Relaxed crystal structures

KMnHP3O10 (P-1), relaxed in r2SCAN+U:
{"group": "P-1", "cell": {"a": 7.182, "b": 7.314, "c": 9.181, "alpha": 71.35, "beta": 73.66, "gamma": 70.38}, "sites": [["K", "2i", 0.0726, 0.4577, 0.242], ["Mn", "1a", 0, 0, 0], ["Mn", "1h", 0.5, 0.5, 0.5], ["H", "1b", 0, 0, 0.5], ["H", "1e", 0.5, 0.5, 0], ["P", "2i", 0.2418, 0.8843, 0.2858], ["P", "2i", 0.3354, 0.6914, 0.7961], ["P", "2i", 0.3518, 0.1043, 0.7139], ["O", "2i", 0.0972, 0.041, 0.3704], ["O", "2i", 0.139, 0.7273, 0.9108], ["O", "2i", 0.178, 0.1483, 0.8475], ["O", "2i", 0.1852, 0.8871, 0.1386], ["O", "2i", 0.2826, 0.6727, 0.3903], ["O", "2i", 0.3317, 0.5732, 0.6876], ["O", "2i", 0.3477, 0.266, 0.5666], ["O", "2i", 0.3597, 0.905, 0.6779], ["O", "2i", 0.4496, 0.948, 0.2207], ["O", "2i", 0.4778, 0.3951, 0.1304]]}

Ba2MnTeO6 (Fm-3m), relaxed in r2SCAN+U:
{"group": "Fm-3m", "cell": {"a": 8.232}, "sites": [["Ba", "8c", 0.25, 0.25, 0.25], ["Mn", "4a", 0, 0, 0], ["Te", "4b", 0.5, 0.5, 0.5], ["O", "24e", 0.264, 0, 0]]}

Ba2MnTeO6 (Fm-3m), relaxed in HSE06:
{"group": "Fm-3m", "cell": {"a": 8.216}, "sites": [["Ba", "8c", 0.25, 0.25, 0.25], ["Mn", "4a", 0, 0, 0], ["Te", "4b", 0.5, 0.5, 0.5], ["O", "24e", 0.2651, 0, 0]]}

KBaMnIO6 (F-43m), relaxed in r2SCAN+U:
{"group": "F-43m", "cell": {"a": 8.134}, "sites": [["K", "4c", 0.25, 0.25, 0.25], ["Ba", "4d", 0.75, 0.75, 0.75], ["Mn", "4a", 0, 0, 0], ["I", "4b", 0.5, 0.5, 0.5], ["O", "24f", 0.2669, 0, 0]]}

Sr2MnTeO6 (P21/c), relaxed in r2SCAN+U:
{"group": "P2_1/n", "cell": {"a": 5.705, "b": 5.691, "c": 8.032, "beta": 90.12}, "sites": [["Sr", "4e", 0.9959, 0.0224, 0.25], ["Mn", "2c", 0, 0.5, 0], ["Te", "2b", 0.5, 0, 0], ["O", "4e", 0.0597, 0.4901, 0.2633], ["O", "4e", 0.7072, 0.2653, 0.0319], ["O", "4e", 0.237, 0.21, 0.9691]]}

La2MnPdO6 (P21/c), relaxed in r2SCAN+U:
{"group": "P2_1/n", "cell": {"a": 5.595, "b": 5.688, "c": 7.94, "beta": 90.05}, "sites": [["La", "4e", 0.9898, 0.0458, 0.2499], ["Mn", "2c", 0, 0.5, 0], ["Pd", "2b", 0.5, 0, 0], ["O", "4e", 0.0845, 0.479, 0.2497], ["O", "4e", 0.709, 0.2912, 0.0453], ["O", "4e", 0.2083, 0.2093, 0.9546]]}

La2MnPtO6 (P21/c), relaxed in r2SCAN+U:
{"group": "P2_1/n", "cell": {"a": 5.612, "b": 5.771, "c": 7.993, "beta": 90.13}, "sites": [["La", "4e", 0.9875, 0.0519, 0.2497], ["Mn", "2c", 0, 0.5, 0], ["Pt", "2b", 0.5, 0, 0], ["O", "4e", 0.0917, 0.4733, 0.2546], ["O", "4e", 0.6975, 0.2896, 0.0496], ["O", "4e", 0.208, 0.2008, 0.9521]]}

BaLaBiMnO6 (P21), relaxed in r2SCAN+U:
{"group": "P2_1", "cell": {"a": 5.782, "b": 5.799, "c": 8.496, "beta": 87.26}, "sites": [["La", "2a", 0.7433, 0.04, -0.0012], ["Ba", "2a", 0.7666, 0.9846, 0.5065], ["Mn", "2a", 0.7583, 0.5024, 0.7685], ["Bi", "2a", 0.2576, 0.005, 0.749], ["O", "2a", 0.8337, 0.4796, 0.0012], ["O", "2a", 0.7079, 0.5094, 0.5538], ["O", "2a", 0.5005, 0.3016, 0.822], ["O", "2a", 0.029, 0.6926, 0.7429], ["O", "2a", 0.9471, 0.2279, 0.7408], ["O", "2a", 0.563, 0.7609, 0.8201]]}

BaLaBiMnO6 (P-1), relaxed in r2SCAN+U:
{"group": "P-1", "cell": {"a": 5.864, "b": 5.881, "c": 8.226, "alpha": 88.72, "beta": 89.2, "gamma": 90.02}, "sites": [["La", "2i", 0.9895, 0.0362, 0.2472], ["Ba", "2i", 0.5046, 0.5179, 0.2507], ["Mn", "1c", 0, 0.5, 0], ["Mn", "1f", 0.5, 0, 0.5], ["Bi", "1d", 0.5, 0, 0], ["Bi", "1g", 0, 0.5, 0.5], ["O", "2i", 0.0579, 0.4546, 0.2275], ["O", "2i", 0.7481, 0.2917, 0.031], ["O", "2i", 0.1822, 0.2256, 0.9557], ["O", "2i", 0.404, 1.006, 0.2736], ["O", "2i", 0.7546, 0.7982, 0.4496], ["O", "2i", 0.28, 0.762, 0.544]]}

Nd2MnPdO6 (P21/c), relaxed in r2SCAN+U:
{"group": "P2_1/n", "cell": {"a": 5.474, "b": 5.748, "c": 7.841, "beta": 90.23}, "sites": [["Nd", "4e", 0.9832, 0.0636, 0.2499], ["Mn", "2c", 0, 0.5, 0], ["Pd", "2b", 0.5, 0, 0], ["O", "4e", 0.0961, 0.4717, 0.2496], ["O", "4e", 0.6996, 0.2981, 0.0499], ["O", "4e", 0.1998, 0.202, 0.9495]]}

La4Mn2PdPtO12 (P-1), relaxed in r2SCAN+U:
{"group": "P-1", "cell": {"a": 5.604, "b": 5.726, "c": 7.97, "alpha": 90.17, "beta": 90.11, "gamma": 89.94}, "sites": [["La", "2i", 0.9906, 0.0479, 0.2474], ["La", "2i", 0.5133, 0.5497, 0.2477], ["Mn", "1c", 0, 0.5, 0], ["Mn", "1f", 0.5, 0, 0.5], ["Pd", "1d", 0.5, 0, 0], ["Pt", "1g", 0, 0.5, 0.5], ["O", "2i", 0.0909, 0.4758, 0.254], ["O", "2i", 0.4153, 0.9774, 0.2508], ["O", "2i", 0.7082, 0.2912, 0.0449], ["O", "2i", 0.2075, 0.2083, 0.9553], ["O", "2i", 0.8011, 0.7896, 0.4499], ["O", "2i", 0.2906, 0.7024, 0.5494]]}

La4Mn2PdRhO12 (P-1), relaxed in r2SCAN+U:
{"group": "P-1", "cell": {"a": 5.605, "b": 5.715, "c": 7.784, "alpha": 90.4, "beta": 90.48, "gamma": 89.72}, "sites": [["La", "2i", 0.9922, 0.0481, 0.2527], ["La", "2i", 0.5132, 0.5483, 0.2515], ["Mn", "1c", 0, 0.5, 0], ["Mn", "1f", 0.5, 0, 0.5], ["Pd", "1d", 0.5, 0, 0], ["Rh", "1g", 0, 0.5, 0.5], ["O", "2i", 0.0892, 0.4774, 0.2433], ["O", "2i", 0.4172, 0.9782, 0.2635], ["O", "2i", 0.7248, 0.3026, 0.0422], ["O", "2i", 0.1953, 0.2241, 0.9543], ["O", "2i", 0.7977, 0.7953, 0.4558], ["O", "2i", 0.2947, 0.7047, 0.5464]]}

Ba6Mn2PdTe3O18 (P-3m1), relaxed in r2SCAN+U:
{"group": "P-3m1", "cell": {"a": 5.832, "c": 14.294}, "sites": [["Ba", "2c", 0, 0, 0.2494], ["Ba", "2d", "1/3", "2/3", 0.9183], ["Ba", "2d", "1/3", "2/3", 0.4176], ["Pd", "1a", 0, 0, 0], ["Mn", "2d", "1/3", "2/3", 0.6659], ["Te", "1b", 0, 0, 0.5], ["Te", "2d", "1/3", "2/3", 0.1694], ["O", "6i", 0.1773, 0.8227, 0.0903], ["O", "6i", 0.8428, 0.1572, 0.4216], ["O", "6i", 0.4909, 0.5091, 0.2472]]}

Ba6Mn2PdTe3O18 (P-3m1), relaxed in HSE06:
{"group": "P-3m1", "cell": {"a": 5.821, "c": 14.264}, "sites": [["Ba", "2c", 0, 0, 0.2497], ["Ba", "2d", "1/3", "2/3", 0.9179], ["Ba", "2d", "1/3", "2/3", 0.4175], ["Pd", "1a", 0, 0, 0], ["Mn", "2d", "1/3", "2/3", 0.6659], ["Te", "1b", 0, 0, 0.5], ["Te", "2d", "1/3", "2/3", 0.1691], ["O", "6i", 0.178, 0.822, 0.0905], ["O", "6i", 0.8435, 0.1565, 0.422], ["O", "6i", 0.4899, 0.5101, 0.2465]]}

Ba6Mn2PdTe3O18 (Immm), relaxed in r2SCAN+U:
{"group": "Immm", "cell": {"a": 5.832, "b": 17.515, "c": 8.245}, "sites": [["Ba", "4j", 0.5, 0, 0.2468], ["Ba", "8l", 0, 0.1657, 0.2484], ["Pd", "2a", 0, 0, 0], ["Mn", "4g", 0, 0.334, 0], ["Te", "2c", 0.5, 0.5, 0], ["Te", "4h", 0, 0.3311, 0.5], ["O", "4i", 0, 0, 0.2662], ["O", "8l", 0, 0.3322, 0.2638], ["O", "8n", 0.2658, 0.0904, 0], ["O", "8n", 0.2642, 0.2468, 0], ["O", "8n", 0.2634, 0.4215, 0]]}

Ba6Mn2PdTe3O18 (P-3m1), relaxed in r2SCAN+U:
{"group": "P-3m1", "cell": {"a": 5.884, "c": 14.481}, "sites": [["Ba", "2c", 0, 0, 0.2461], ["Ba", "2d", "1/3", "2/3", 0.0872], ["Ba", "2d", "1/3", "2/3", 0.3937], ["Pd", "1a", 0, 0, 0], ["Mn", "2d", "1/3", "2/3", 0.6419], ["Te", "1b", 0, 0, 0.5], ["Te", "2d", "1/3", "2/3", 0.8375], ["O", "6i", 0.8227, 0.1773, 0.087], ["O", "6i", 0.8461, 0.1539, 0.4223], ["O", "6i", 0.5142, 0.4858, 0.2433]]}
